Relaxed surfaces of Lu3TbBr6 (C2/m)

Miller indices refer to the conventional cell with roughly a = 16.6 Å, b = 3.8 Å, c = 20.6 Å, beta = 115.4°. A slab's termination, or an adsorbate's site, needn't be the most stable one. Unless it was free, the lattice is the bulk crystal's, which may come from another functional.

A (001) slab (12 Br, 6 Lu and 2 Tb atoms), relaxed in r2SCAN+rVV10:
20
Lattice="3.7876 0 0 -1.8938 8.3274 0 0 0 33.3359" pbc="T T F"
Br 1.894 5.588 7.736
Br 1.894 0.54 9.604
Lu 0 6.129 9.665
Br 0 3.669 10.876
Lu 1.894 8.214 11.691
Lu 1.894 5.19 12.469
Br 1.894 1.443 13.105
Br 0 4.479 14.44
Tb 0 7.367 14.682
Br 1.894 1.343 16.547
Br 1.894 6.521 16.789
Tb 0 0.497 18.654
Br 0 3.386 18.896
Br 1.894 6.421 20.231
Lu 1.894 2.674 20.867
Lu 0 7.978 21.645
Br 0 4.195 22.46
Lu 0 1.735 23.671
Br 1.894 7.324 23.732
Br 1.894 2.276 25.6

A (100) slab (24 Br, 12 Lu and 4 Tb atoms), relaxed in r2SCAN+rVV10:
40
Lattice="3.7876 0 0 0 20.6225 0 0 0 35.8454" pbc="T T F"
Br 1.894 1.442 7.688
Br 0 5.179 7.934
Lu 1.894 3.69 9.278
Lu 0 0.816 9.788
Br 1.894 19.36 10.037
Br 1.894 5.046 11.668
Lu 0 2.908 12.088
Tb 1.894 20.475 12.727
Br 0 18.211 12.925
Br 1.894 2.37 14.124
Br 0 15.042 14.374
Br 0 5.431 15.009
Br 1.894 9.133 15.323
Br 1.894 19.848 15.612
Tb 0 17.564 15.801
Lu 1.894 14.541 16.411
Lu 0 7.622 16.666
Br 0 12.376 16.768
Lu 1.894 4.699 17.088
Br 0 2.626 17.369
Br 0 18.672 18.476
Lu 1.894 16.598 18.757
Br 0 8.922 19.077
Lu 0 13.676 19.18
Lu 1.894 6.757 19.434
Tb 0 3.733 20.045
Br 1.894 1.45 20.233
Br 1.894 12.164 20.522
Br 0 15.867 20.836
Br 0 6.255 21.472
Br 1.894 18.927 21.722
Br 0 3.086 22.92
Tb 1.894 0.822 23.119
Lu 0 18.39 23.757
Br 1.894 16.251 24.177
Br 1.894 1.937 25.808
Lu 0 20.481 26.058
Lu 1.894 17.608 26.568
Br 0 16.119 27.911
Br 1.894 19.855 28.157

A (20-3) slab (24 Br, 12 Lu and 4 Tb atoms), relaxed in r2SCAN+rVV10:
40
Lattice="3.7876 0 0 1.8938 24.702 0 0 0 32.096" pbc="T T F"
Br 3.788 7.767 7.658
Br 1.894 4.161 8.771
Br 3.788 10.924 9.328
Lu 1.894 8.84 9.578
Lu 3.788 5.94 9.705
Br 3.788 13.376 11.78
Br 1.894 16.49 11.843
Tb 3.788 10.455 12.189
Br 3.788 5.137 12.323
Lu 1.894 7.341 12.312
Br 1.894 19.63 13.57
Lu 3.788 17.449 13.707
Br 1.894 2.101 13.772
Tb 1.894 14.358 13.824
Br 3.788 8.327 14.154
Br 1.894 11.428 14.252
Br 1.894 23.295 14.84
Br 1.894 5.328 15.437
Lu 3.788 3.229 15.629
Lu 1.894 0.319 15.87
Lu 1.894 18.925 16.226
Lu 3.788 16.015 16.467
Br 1.894 13.916 16.659
Br 3.788 20.65 17.256
Br 1.894 7.816 17.844
Br 3.788 10.917 17.942
Tb 1.894 4.885 18.272
Br 1.894 17.142 18.324
Lu 3.788 1.794 18.389
Br 3.788 24.316 18.526
Lu 1.894 11.903 19.784
Br 3.788 14.107 19.773
Tb 3.788 8.788 19.907
Br 1.894 2.754 20.253
Br 3.788 5.867 20.316
Lu 3.788 13.304 22.391
Lu 1.894 10.404 22.518
Br 3.788 8.32 22.768
Br 1.894 15.083 23.325
Br 3.788 11.477 24.438

A (20-1) slab (24 Br, 12 Lu and 4 Tb atoms), relaxed in r2SCAN+rVV10:
40
Lattice="3.7876 0 0 1.8938 18.661 0 0 0 32.8018" pbc="T T F"
Br 3.788 15.339 7.662
Br 3.788 11.879 8.602
Lu 1.894 13.858 9.282
Br 1.894 18.599 9.514
Lu 3.788 16.662 10.077
Br 1.894 6.135 10.622
Br 1.894 9.599 10.71
Tb 3.788 11.715 11.514
Br 1.894 2.698 11.587
Lu 3.788 4.785 12.231
Lu 1.894 14.74 12.265
Br 3.788 16.835 12.809
Tb 1.894 7.758 13.021
Br 3.788 9.895 13.843
Br 3.788 13.37 13.864
Lu 1.894 2.786 14.326
Br 3.788 0.82 14.739
Lu 3.788 5.585 15.249
Br 1.894 7.572 15.913
Br 1.894 15.694 16.016
Br 1.894 4 16.786
Br 1.894 12.122 16.889
Lu 3.788 14.109 17.553
Br 1.894 0.213 18.063
Lu 1.894 16.908 18.476
Br 3.788 6.324 18.937
Br 3.788 9.799 18.959
Tb 1.894 11.936 19.781
Br 3.788 2.858 19.993
Lu 1.894 4.954 20.537
Lu 3.788 14.909 20.571
Br 1.894 16.996 21.215
Tb 3.788 7.979 21.288
Br 1.894 10.095 22.092
Br 1.894 13.559 22.18
Lu 3.788 3.032 22.725
Br 1.894 1.095 23.288
Lu 1.894 5.836 23.519
Br 3.788 7.815 24.2
Br 3.788 4.355 25.14

A (10-1) slab (24 Br, 12 Lu and 4 Tb atoms), relaxed in r2SCAN+rVV10:
40
Lattice="3.7876 0 0 0 20.2451 0 0 0 29.9892" pbc="T T F"
Br 1.894 2.424 7.611
Br 1.894 5.939 8.196
Br 0 11.987 8.758
Lu 0 4.038 9.089
Br 0 15.53 9.34
Br 0 19.622 9.615
Br 1.894 9.038 9.73
Lu 1.894 1.321 10.13
Lu 1.894 13.509 10.195
Tb 1.894 6.401 11.058
Tb 0 10.63 11.34
Lu 0 15.725 12.081
Lu 0 3.481 12.155
Br 1.894 17.696 12.466
Br 0 7.996 12.699
Br 1.894 1.395 12.874
Lu 1.894 13.067 13.275
Br 1.894 5.005 13.594
Br 0 11.156 14.168
Br 0 14.74 14.643
Br 0 19.28 15.346
Br 0 2.62 15.821
Br 1.894 8.771 16.395
Lu 1.894 0.708 16.715
Br 1.894 12.38 17.115
Br 0 5.78 17.29
Br 1.894 16.324 17.524
Lu 0 10.294 17.834
Lu 0 18.296 17.908
Tb 0 3.146 18.649
Tb 1.894 7.374 18.931
Lu 1.894 0.267 19.794
Lu 1.894 12.454 19.859
Br 1.894 4.737 20.259
Br 0 14.399 20.375
Br 0 18.49 20.649
Lu 0 9.737 20.9
Br 0 1.789 21.231
Br 1.894 7.836 21.793
Br 1.894 11.351 22.378

A (40-3) slab (36 Br, 18 Lu and 6 Tb atoms), relaxed in r2SCAN+rVV10:
60
Lattice="3.7876 0 0 1.8938 38.0375 0 0 0 29.9256" pbc="T T F"
Br 3.788 32.151 7.643
Br 3.788 28.573 7.818
Br 1.894 22.553 8.515
Br 1.894 18.994 8.663
Lu 1.894 30.359 8.908
Br 1.894 25.898 9.381
Lu 3.788 20.876 9.779
Br 1.894 34.936 10.136
Lu 3.788 32.927 10.286
Tb 3.788 27.785 10.628
Br 3.788 16.422 11.247
Tb 1.894 23.592 11.222
Lu 1.894 18.428 11.354
Br 3.788 12.394 11.79
Br 3.788 8.798 11.893
Lu 1.894 30.579 12.01
Br 1.894 2.692 12.54
Br 3.788 25.493 12.502
Br 3.788 37.143 12.768
Lu 3.788 20.959 12.894
Lu 1.894 10.57 13.006
Br 3.788 32.507 12.993
Br 3.788 28.896 13.28
Br 1.894 6.081 13.411
Lu 3.788 1.017 13.815
Br 1.894 19.064 14.025
Br 1.894 22.747 13.989
Lu 3.788 13.097 14.449
Br 1.894 15.113 14.44
Tb 3.788 7.969 14.693
Tb 1.894 3.758 15.233
Br 1.894 34.652 15.485
Lu 3.788 36.667 15.477
Br 1.894 27.018 15.937
Br 1.894 30.701 15.901
Lu 1.894 10.71 16.111
Br 3.788 5.646 16.514
Br 3.788 20.869 16.646
Lu 3.788 1.158 16.919
Br 3.788 17.258 16.932
Lu 3.788 28.805 17.032
Br 3.788 12.622 17.158
Br 3.788 9.036 17.385
Br 3.788 24.272 17.424
Lu 1.894 19.186 17.916
Br 1.894 2.929 18.033
Br 3.788 37.37 18.136
Lu 1.894 31.336 18.571
Tb 1.894 26.173 18.703
Br 3.788 33.342 18.679
Tb 3.788 21.979 19.297
Lu 3.788 16.838 19.64
Br 1.894 14.829 19.789
Lu 3.788 28.889 20.146
Br 1.894 23.866 20.545
Lu 1.894 19.406 21.018
Br 1.894 30.77 21.263
Br 1.894 27.211 21.41
Br 3.788 21.192 22.107
Br 3.788 17.613 22.282

A (112) slab (48 Br, 24 Lu and 8 Tb atoms), relaxed in r2SCAN+rVV10:
80
Lattice="8.54 0 0 1.6484 20.8609 0 0 0 27.9071" pbc="T T F"
Br 6.662 6.763 7.443
Br 2.334 16.518 7.363
Br 3.996 3.858 7.472
Br 7.651 14.183 7.496
Br 8.29 2.381 7.721
Br 3.781 12.783 8.021
Lu 1.604 14.345 8.569
Tb 6.48 4.271 8.84
Lu 7.719 11.799 8.813
Lu 3.832 1.627 8.976
Lu 2.116 10.88 9.128
Lu 6.799 0.72 9.302
Tb 8.189 8.236 9.37
Br 5.791 9.836 9.371
Br 3.593 20.387 9.474
Lu 6.032 19.149 9.695
Br 2.47 8.232 9.92
Br 8.699 18.805 10.049
Br 8.753 5.422 10.194
Br 5.29 16.563 10.179
Br 5.126 5.327 11.079
Br 1.499 15.249 11.077
Br 6.621 12.931 11.17
Br 2.694 2.659 11.293
Br 3.182 11.418 11.727
Br 7.944 0.908 11.818
Lu 9.267 12.648 11.818
Lu 6.898 10.172 12.046
Tb 5.541 2.571 12.057
Lu 2.992 0.027 12.262
Lu 1.333 9.267 12.383
Tb 7.375 6.695 12.57
Lu 7.612 19.934 12.571
Br 4.928 8.309 12.781
Br 2.789 18.724 12.844
Lu 5.212 17.46 12.861
Br 1.649 6.628 13.293
Br 7.863 17.189 13.423
Br 7.747 3.914 13.48
Br 4.435 14.886 13.516
Br 4.262 3.724 14.428
Br 9.222 13.613 14.391
Br 5.795 11.31 14.484
Br 1.82 1.009 14.615
Lu 8.445 11.039 15.046
Br 2.328 9.775 15.063
Br 8.73 20.189 15.126
Tb 4.634 0.943 15.337
Lu 6.045 8.564 15.336
Lu 3.784 19.231 15.524
Lu 9.017 7.611 15.645
Tb 6.468 5.066 15.85
Lu 6.759 18.327 15.861
Br 4.064 6.73 16.089
Lu 4.391 15.851 16.089
Br 1.935 17.081 16.18
Br 0.775 4.979 16.614
Br 7.037 15.568 16.737
Br 6.882 2.311 16.829
Br 3.619 13.25 16.83
Br 3.256 2.215 17.714
Br 8.368 11.936 17.728
Br 4.959 9.694 17.859
Br 2.647 20.266 17.987
Lu 7.625 9.349 18.212
Br 1.524 8.112 18.434
Br 7.867 18.663 18.536
Tb 5.468 20.262 18.537
Lu 5.21 6.918 18.606
Lu 3.001 17.619 18.78
Lu 8.177 6.011 18.931
Tb 5.529 3.367 19.067
Lu 5.939 16.7 19.094
Lu 3.513 14.154 19.338
Br 1.336 15.716 19.887
Br 3.719 5.257 20.186
Br 8.013 3.78 20.435
Br 6.007 14.316 20.411
Br 5.347 0.875 20.464
Br 2.784 11.981 20.544

A (11-3) slab (48 Br, 24 Lu and 8 Tb atoms), relaxed in r2SCAN+rVV10:
80
Lattice="8.54 0 0 -2.5513 20.7698 0 0 0 30.2626" pbc="T T F"
Br 4.296 4.164 7.347
Br 6.266 0.627 7.583
Br 6.141 14.928 8.374
Br 0.183 3.529 8.831
Lu 6.101 2.836 8.891
Lu 4.856 6.16 9.115
Br -0.26 10.886 9.051
Br 3.582 8.572 9.579
Br 1.527 14.278 10.007
Lu 7.761 5.741 10.114
Tb 6.358 9.155 10.258
Tb -1.141 13.29 10.3
Lu 6.24 16.666 10.445
Br 4.976 11.757 10.652
Br 5.059 19.299 10.858
Br 2.813 5.28 10.97
Br 5.249 1.84 11.217
Br 0.26 8.015 11.305
Lu 0.672 16.413 11.426
Lu -0.902 19.519 11.668
Lu 5.193 4.502 12.157
Br 4.087 16.188 12.175
Br 1.572 1.418 12.308
Lu 3.803 7.682 12.332
Br 1.581 18.881 12.572
Br 7.866 4.684 12.714
Br 2.668 10.155 12.972
Br -0.681 12.459 12.95
Lu 6.764 7.35 13.268
Tb 5.502 10.641 13.417
Tb 6.514 15.013 13.509
Lu 5.201 18.328 13.667
Br 4.24 13.246 14.011
Br 0.828 15.512 14.036
Br 6.705 0.187 14.284
Br 1.947 6.848 14.399
Br 4.379 3.432 14.547
Lu -0.376 17.984 14.647
Br -0.646 9.503 14.669
Lu 0.813 0.427 14.854
Lu 4.367 6.067 15.409
Lu 3.005 9.28 15.615
Br 3.275 17.761 15.594
Br 0.801 3.062 15.716
Br 0.681 20.416 15.864
Br 7.015 6.308 15.979
Br 1.801 11.753 16.226
Br -1.611 14.018 16.252
Lu 5.968 8.936 16.596
Tb 4.655 12.251 16.754
Tb 5.667 16.623 16.845
Lu 4.404 19.914 16.995
Br 3.31 14.805 17.312
Br -0.039 17.109 17.291
Br 5.854 1.81 17.548
Br 1.048 8.383 17.691
Lu -1.174 19.583 17.93
Br 3.609 5.076 17.955
Lu -0.013 1.992 18.106
Br 7.082 11.076 18.087
Lu 3.531 7.745 18.594
Lu 1.957 10.851 18.837
Br -0.069 4.655 19.046
Br 2.369 19.25 18.958
Br 2.367 1.214 19.292
Br 6.11 7.966 19.404
Br 6.193 15.508 19.611
Lu 4.929 10.599 19.818
Tb 3.77 13.975 19.963
Tb 4.811 18.109 20.004
Lu 5.959 0.754 20.148
Br 1.102 12.986 20.256
Br -0.953 18.693 20.683
Lu 0.324 0.334 21.148
Br 2.889 16.378 21.211
Br 4.997 2.966 21.432
Lu 7.619 3.659 21.372
Br 5.028 12.336 21.889
Br 7.454 5.868 22.68
Br 0.884 2.33 22.916

A (11-3) slab (48 Br, 24 Lu and 8 Tb atoms), relaxed in r2SCAN+rVV10:
80
Lattice="8.54 0 0 -2.5513 20.7698 0 0 0 30.2626" pbc="T T F"
Br 4.204 4.117 7.385
Br 6.275 0.635 7.567
Br 6.139 14.95 8.377
Lu 6.095 2.844 8.88
Br 0.191 3.501 8.856
Lu 4.835 6.125 9.113
Br -0.257 10.893 9.066
Br 3.593 8.566 9.572
Br 1.531 14.286 10.013
Lu 7.739 5.727 10.081
Tb 6.366 9.13 10.236
Tb -1.141 13.317 10.299
Lu 6.242 16.677 10.458
Br 5.001 11.742 10.647
Br 5.059 19.307 10.865
Br 2.809 5.27 10.991
Br 5.25 1.83 11.208
Br 0.251 8.001 11.302
Lu 0.679 16.424 11.432
Lu -0.902 19.53 11.673
Lu 5.196 4.485 12.154
Br 4.085 16.201 12.188
Br 1.574 1.428 12.312
Lu 3.81 7.667 12.33
Br 1.581 18.891 12.583
Br 7.87 4.684 12.699
Br -0.681 12.455 12.944
Br 2.68 10.147 12.963
Lu 6.768 7.33 13.266
Tb 5.504 10.643 13.431
Tb 6.518 15.025 13.512
Lu 5.2 18.34 13.673
Br 4.244 13.244 14.003
Br 0.828 15.518 14.043
Br 6.704 0.198 14.288
Br 1.95 6.842 14.393
Br 4.384 3.42 14.549
Br -0.645 9.493 14.656
Lu -0.378 17.994 14.651
Lu 0.814 0.439 14.854
Lu 4.366 6.055 15.408
Lu 3.007 9.271 15.611
Br 3.274 17.771 15.606
Br 0.796 3.074 15.713
Br 0.679 20.423 15.869
Br 7.016 6.297 15.975
Br 1.801 11.746 16.219
Br -1.615 14.02 16.259
Lu 5.969 8.924 16.589
Tb 4.651 12.239 16.751
Tb 5.665 16.621 16.832
Lu 4.401 19.935 16.996
Br 3.31 14.809 17.319
Br -0.051 17.118 17.3
Br 5.85 1.811 17.564
Br 1.048 8.373 17.679
Lu -1.181 19.598 17.932
Br 3.606 5.066 17.95
Lu -0.016 2.01 18.109
Br 7.084 11.063 18.075
Lu 3.531 7.734 18.589
Lu 1.949 10.84 18.83
Br 2.378 19.263 18.961
Br -0.069 4.664 19.055
Br 2.371 1.224 19.272
Br 6.11 7.957 19.398
Br 6.168 15.523 19.616
Lu 4.927 10.587 19.804
Tb 3.77 13.947 19.963
Tb 4.803 18.134 20.026
Lu 5.981 0.767 20.181
Br 1.098 12.979 20.25
Br -0.964 18.698 20.691
Lu 0.345 0.37 21.15
Br 2.886 16.372 21.197
Br 4.989 2.994 21.407
Lu 7.626 3.651 21.383
Br 5.03 12.314 21.885
Br 7.445 5.859 22.696
Br 0.977 2.377 22.878

A (113) slab (48 Br, 24 Lu and 8 Tb atoms), relaxed in r2SCAN+rVV10:
80
Lattice="8.54 0 0 2.4884 22.7548 0 0 0 26.8301" pbc="T T F"
Br 0.582 3.512 7.021
Br 4.843 5.009 7.004
Br 7.503 7.884 7.426
Lu 4.671 2.588 8.173
Br 2.792 0.433 8.35
Lu 7.645 1.655 8.378
Tb 7.32 5.205 8.436
Br 6.855 19.37 8.421
Lu 7.734 21.942 8.387
Br 8.467 15.191 8.577
Br 10.394 21.534 8.67
Br 3.099 17.548 8.753
Br 4.605 13.754 8.898
Tb 9.025 9.055 9.549
Lu 8.55 12.654 9.546
Lu 2.952 11.705 9.723
Lu 2.425 15.221 9.657
Br 6.624 10.631 9.803
Br 1.052 6.15 9.939
Br 3.304 8.969 10.097
Br 3.532 3.235 10.626
Br 5.959 5.908 10.806
Br 0.248 1.415 10.891
Lu 3.841 0.483 11.183
Lu 6.893 19.744 11.223
Lu 9.301 22.241 11.342
Tb 6.384 3.033 11.359
Br 4.478 21.007 11.419
Br 6.148 17.089 11.479
Br 9.548 19.396 11.73
Br 7.461 13.418 12.045
Br 2.351 15.724 12.276
Br 4.018 11.844 12.372
Tb 8.207 7.039 12.475
Lu 7.733 10.562 12.503
Lu 2.164 9.616 12.691
Lu 1.564 13.046 12.656
Br 5.762 8.608 12.927
Br 8.587 4.155 12.952
Br 2.481 6.867 13.174
Br 2.668 1.085 13.656
Br 5.101 3.796 13.878
Br 10.415 22.098 13.903
Lu 5.473 21.09 14.139
Lu 6.073 17.66 14.174
Lu 8.444 20.145 14.327
Tb 5.482 0.912 14.356
Br 3.619 18.863 14.458
Br 5.286 14.982 14.554
Br 8.717 17.288 14.785
Br 6.629 11.311 15.1
Br 3.159 9.699 15.411
Br 1.489 13.617 15.351
Tb 7.305 4.918 15.471
Lu 6.876 8.465 15.489
Lu 1.308 7.468 15.647
Lu 9.284 10.962 15.607
Br 4.901 6.536 15.939
Br 7.73 2.043 16.024
Br 1.616 4.716 16.204
Br 4.333 21.737 16.733
Br 4.096 1.801 16.891
Br 9.553 20.075 17.027
Lu 4.685 19.001 17.108
Lu 5.213 15.485 17.173
Lu 7.627 18.052 17.284
Tb 7.152 21.651 17.282
Br 3.032 16.952 17.932
Br 4.538 13.158 18.077
Br 5.783 9.173 18.16
Br 7.71 15.515 18.253
Tb 6.369 2.746 18.394
Lu 8.443 8.764 18.443
Br 9.323 11.336 18.409
Lu 6.044 6.296 18.452
Br 2.357 7.518 18.48
Lu 9.018 5.364 18.657
Br 6.186 0.068 19.404
Br 8.846 2.942 19.827
Br 4.567 4.439 19.809

A (11-4) slab (48 Br, 24 Lu and 8 Tb atoms), relaxed in r2SCAN+rVV10:
80
Lattice="8.54 0 0 -3.3912 22.6378 0 0 0 27.6328" pbc="T T F"
Br -0.685 10.549 6.952
Br 2.551 22.292 7.576
Br 1.434 6.632 8.252
Br 4.64 18.838 8.307
Br 3.223 10.136 8.681
Br -1.781 15.229 8.747
Lu -0.596 12.556 8.766
Lu 6.517 1.916 8.997
Br 5.267 4.386 9.081
Tb 0.551 9.211 9.117
Br -1.549 21.915 9.124
Lu 4.374 21.215 9.281
Lu 0.795 15.576 9.521
Tb -0.498 5.07 9.66
Br 6.673 7.706 9.657
Lu 2.38 12.463 9.769
Br 0.832 18.302 9.778
Lu 0.88 1.658 10.041
Br 5.768 12.372 10.533
Br 3.272 15.08 10.524
Br 1.934 4.088 10.867
Br 4.484 1.347 10.974
Lu -1.656 14.71 11.675
Br 3.503 20.628 11.727
Lu 5.485 3.932 11.942
Br 1.001 8.781 11.859
Br 5.837 17.401 11.867
Tb -0.338 11.399 12.021
Br 4.354 6.479 12.183
Lu 6.86 0.756 12.266
Lu -0.055 17.727 12.393
Br 2.513 11.974 12.488
Tb 7.185 7.034 12.561
Br 5.933 9.7 12.746
Lu 1.306 14.514 12.699
Br 0.995 1.032 12.772
Br -0.167 20.476 12.796
Lu -0.095 3.747 12.92
Br 2.361 17.111 13.527
Br 4.956 14.453 13.669
Br 1.033 6.093 13.964
Br 3.628 3.435 14.106
Lu -2.456 16.798 14.713
Br 6.156 0.069 14.837
Lu 4.683 6.031 14.934
Br 0.055 10.846 14.887
Br 4.993 19.514 14.861
Br 3.476 8.572 15.145
Tb -1.197 13.511 15.071
Lu 6.044 2.818 15.24
Br 1.635 14.067 15.45
Lu -0.872 19.789 15.367
Tb 6.326 9.146 15.611
Lu 0.503 16.614 15.691
Br 0.152 3.144 15.766
Br 4.988 11.765 15.774
Br -0.906 22.555 15.906
Lu 7.645 5.835 15.958
Br 1.504 19.198 16.659
Br 4.055 16.457 16.766
Br 2.717 5.465 17.109
Br 0.221 8.173 17.1
Lu 5.109 18.888 17.592
Br 5.157 2.244 17.854
Lu 3.609 8.082 17.864
Br -0.685 12.839 17.976
Tb -2.053 15.476 17.973
Lu 5.193 4.97 18.112
Lu -1.777 21.968 18.351
Tb 5.438 11.335 18.516
Br 4.146 21.269 18.509
Br 0.722 16.16 18.552
Lu -0.529 18.63 18.636
Br -0.771 5.317 18.886
Lu 6.585 7.989 18.867
Br 2.766 10.41 18.952
Br 1.348 1.708 19.326
Br 4.555 13.914 19.381
Br 0.047 20.891 20.057
Br 6.674 9.997 20.68

A (11-4) slab (48 Br, 24 Lu and 8 Tb atoms), relaxed in r2SCAN+rVV10:
80
Lattice="8.54 0 0 -3.3912 22.6378 0 0 0 27.6328" pbc="T T F"
Br -0.685 10.563 6.956
Br 2.472 22.257 7.616
Br 1.441 6.638 8.266
Br 4.637 18.841 8.293
Br 3.227 10.143 8.688
Lu -0.594 12.57 8.773
Br -1.779 15.239 8.751
Lu 6.502 1.884 9
Br 5.279 4.379 9.076
Tb 0.553 9.229 9.116
Br -1.538 21.891 9.151
Lu 4.371 21.222 9.272
Lu 0.797 15.589 9.525
Tb -0.489 5.042 9.646
Br 6.698 7.693 9.657
Lu 2.383 12.473 9.774
Br 0.836 18.312 9.779
Lu 0.864 1.64 10.014
Br 5.77 12.384 10.542
Br 3.274 15.088 10.531
Br 1.927 4.075 10.871
Br 4.481 1.34 10.99
Lu -1.655 14.724 11.679
Br 3.509 20.619 11.723
Lu 5.49 3.917 11.942
Br 1 8.777 11.857
Br 5.839 17.412 11.866
Tb -0.336 11.411 12.024
Br 4.363 6.47 12.176
Lu 6.863 0.739 12.266
Lu -0.052 17.743 12.39
Br 2.512 11.981 12.493
Tb 7.186 7.036 12.572
Br 5.936 9.699 12.74
Lu 1.306 14.526 12.702
Br 0.998 1.029 12.76
Br -0.163 20.487 12.795
Lu -0.095 3.727 12.923
Br 2.359 17.119 13.531
Br 4.957 14.465 13.678
Br 1.031 6.081 13.954
Br 3.63 3.427 14.102
Lu -2.457 16.818 14.71
Br 6.151 0.059 14.838
Lu 4.683 6.02 14.93
Br 0.053 10.847 14.893
Br 4.99 19.516 14.873
Br 3.477 8.564 15.14
Tb -1.197 13.51 15.061
Lu 6.041 2.803 15.242
Lu -0.874 19.806 15.367
Br 1.626 14.076 15.456
Tb 6.324 9.135 15.609
Lu 0.499 16.628 15.691
Br 0.15 3.133 15.766
Br 4.989 11.768 15.775
Br -0.912 22.565 15.91
Lu 7.643 5.822 15.954
Br 1.507 19.206 16.643
Br 4.062 16.471 16.762
Br 2.715 5.457 17.101
Br 0.219 8.162 17.091
Lu 5.125 18.905 17.619
Br 5.153 2.234 17.854
Lu 3.605 8.072 17.859
Br -0.709 12.852 17.976
Tb -2.062 15.503 17.987
Lu 5.191 4.957 18.108
Lu -1.773 21.961 18.36
Tb 5.435 11.317 18.517
Br 4.135 21.293 18.482
Br 0.709 16.167 18.557
Lu -0.514 18.661 18.633
Br -0.772 5.307 18.882
Lu 6.583 7.975 18.86
Br 2.762 10.403 18.944
Br 1.352 1.704 19.339
Br 4.548 13.908 19.367
Br 0.126 20.926 20.017
Br 6.674 9.982 20.677

A (111) slab (48 Br, 24 Lu and 8 Tb atoms), relaxed in r2SCAN+rVV10 with the first 28 atoms held:
80
Lattice="8.54 0 0 0.8085 19.4899 0 0 0 29.2341" pbc="T T F"
Br 1.919 0.981 12.206
Lu 5.138 19.183 12.389
Lu 6.919 12.105 12.7
Br 5.097 7.014 12.757
Br 7.801 18.975 12.959
Lu 1.335 11.185 13.124
Br 2.696 4.355 13.411
Br 4.377 16.778 13.51
Br 4.983 10.313 13.728
Tb 7.337 8.661 13.787
Tb 5.512 4.413 14.098
Br 7.866 2.761 14.157
Br 0.74 15.786 14.375
Br 1.613 8.719 14.474
Lu 2.974 1.889 14.76
Br 5.856 13.589 14.926
Br 7.751 6.06 15.128
Lu 5.93 0.969 15.185
Lu 8.52 13.381 15.496
Br 2.39 12.093 15.679
Br 1.887 19.402 15.741
Lu 4.298 18.114 15.924
Lu 6.079 11.036 16.235
Br 4.257 5.945 16.292
Br 6.961 17.906 16.494
Lu 0.495 10.116 16.66
Br 1.856 3.286 16.946
Br 3.537 15.709 17.045
Br 7.723 15.613 7.617
Lu 4.705 3.94 7.843
Br 8.917 10.994 8
Lu 7.627 2.967 8.235
Br 3.99 14.075 8.287
Br 2.644 2.06 8.552
Lu 1.621 15.333 8.775
Lu 5.134 0.846 9.026
Br 6.312 7.941 8.955
Lu 7.784 13.321 9.168
Br 7.819 0.392 9.409
Lu 2.197 12.428 9.649
Br 3.518 5.474 9.847
Br 5.052 17.885 9.825
Br 5.866 11.396 10.102
Tb 8.114 9.602 10.38
Tb 6.389 5.499 10.511
Br 0.215 3.808 10.638
Br 2.416 9.817 10.794
Br 1.558 16.895 10.937
Lu 3.8 2.981 11.238
Br 6.684 14.664 11.386
Br 8.649 7.094 11.622
Lu 6.755 2.057 11.673
Lu 0.811 14.444 12.041
Br 3.234 13.142 12.187
Br 4.155 9.285 17.195
Tb 6.497 7.576 17.28
Tb 4.652 3.331 17.628
Br 6.984 1.684 17.701
Br 8.437 14.781 17.908
Br 0.852 7.649 18.017
Lu 2.044 0.77 18.323
Br 5.08 12.444 18.586
Br 6.976 4.99 18.689
Lu 5.875 19.352 18.813
Lu 7.786 12.413 18.875
Br 1.595 11.048 19.24
Br 1.041 18.303 19.206
Lu 3.417 17.024 19.4
Lu 5.328 9.711 19.678
Br 6.027 16.889 20.079
Br 3.652 4.781 20.162
Lu 8.378 8.952 20.222
Br 0.903 2.166 20.546
Tb 5.808 6.704 20.616
Br 2.566 14.984 20.833
Tb 3.583 2.032 20.948
Br 7.139 11.209 21.343
Br 5.997 0.881 21.353
Br 3.645 8.464 21.402
Br 8.338 6.868 21.921

A (31-4) slab (48 Br, 24 Lu and 8 Tb atoms), relaxed in r2SCAN+rVV10:
80
Lattice="10.0809 0 0 4.3618 20.1293 0 0 0 29.8893" pbc="T T F"
Br 5.993 10.631 7.361
Lu 3.444 11.395 8.039
Br 11.73 13.717 8.117
Br 11.028 10.316 8.796
Br 10.299 3.991 8.895
Br 9.444 0.569 9.92
Br 4.147 7.01 9.859
Lu 3.68 14.195 9.855
Lu 5.584 11.357 9.966
Tb 2.217 4.949 10.502
Br 10.652 7.309 10.578
Br 13.269 16.76 10.623
Lu 11.072 12.464 10.728
Tb 2.772 9.335 10.811
Br 9.424 14.845 10.967
Lu 9.639 2.981 11.468
Br 5.8 13.742 11.49
Br 8.617 11.432 11.662
Lu 1.208 0.23 11.8
Br 7.958 5.237 11.822
Br 4.311 4.095 12.146
Br 5.075 10.106 12.385
Lu 11.601 15.426 12.53
Lu 3.409 12.423 12.716
Br 7.282 1.796 12.756
Br 3.599 0.547 12.883
Tb 10.291 6.11 13.294
Br 10.774 17.913 13.326
Lu 2.082 2.938 13.354
Br 8.505 8.456 13.45
Br 2.306 8.185 13.532
Lu 8.789 13.662 13.572
Tb 10.571 10.505 13.709
Br 4.391 18.832 13.659
Br 7.18 16.043 13.924
Br 3.526 14.843 14.29
Lu 7.441 4.162 14.37
Lu 9.264 1.227 14.536
Br 5.807 6.447 14.679
Br 6.446 12.604 14.74
Br 2.185 5.175 15.15
Br 2.824 11.332 15.21
Lu 9.448 16.552 15.353
Lu 11.271 13.616 15.519
Br 5.105 2.936 15.599
Br 1.451 1.736 15.965
Tb 8.141 7.274 16.18
Br 8.602 19.076 16.23
Lu 9.923 4.116 16.317
Br 10.207 9.323 16.439
Br 6.325 9.594 16.357
Lu 6.549 14.841 16.535
Tb 8.421 11.669 16.596
Br 12.3 19.995 16.563
Br 5.032 17.232 17.006
Br 11.43 15.982 17.133
Lu 5.222 5.356 17.173
Lu 7.111 2.352 17.36
Br 3.556 7.673 17.504
Br 4.32 13.684 17.743
Br 10.754 12.541 18.067
Lu 7.424 17.549 18.089
Br 10.095 6.346 18.228
Br 2.831 4.037 18.399
Lu 9.073 14.798 18.421
Br 9.288 2.934 18.922
Tb 5.859 8.443 19.078
Lu 7.64 5.315 19.161
Br 5.443 1.019 19.266
Br 8.06 10.47 19.311
Tb 6.415 12.829 19.388
Lu 3.047 6.422 19.923
Lu 4.952 3.583 20.034
Br 4.484 10.769 20.03
Br 9.268 17.21 19.969
Br 8.413 13.787 20.994
Br 7.684 7.462 21.093
Br 6.982 4.062 21.772
Lu 5.187 6.384 21.851
Br 2.638 7.148 22.528
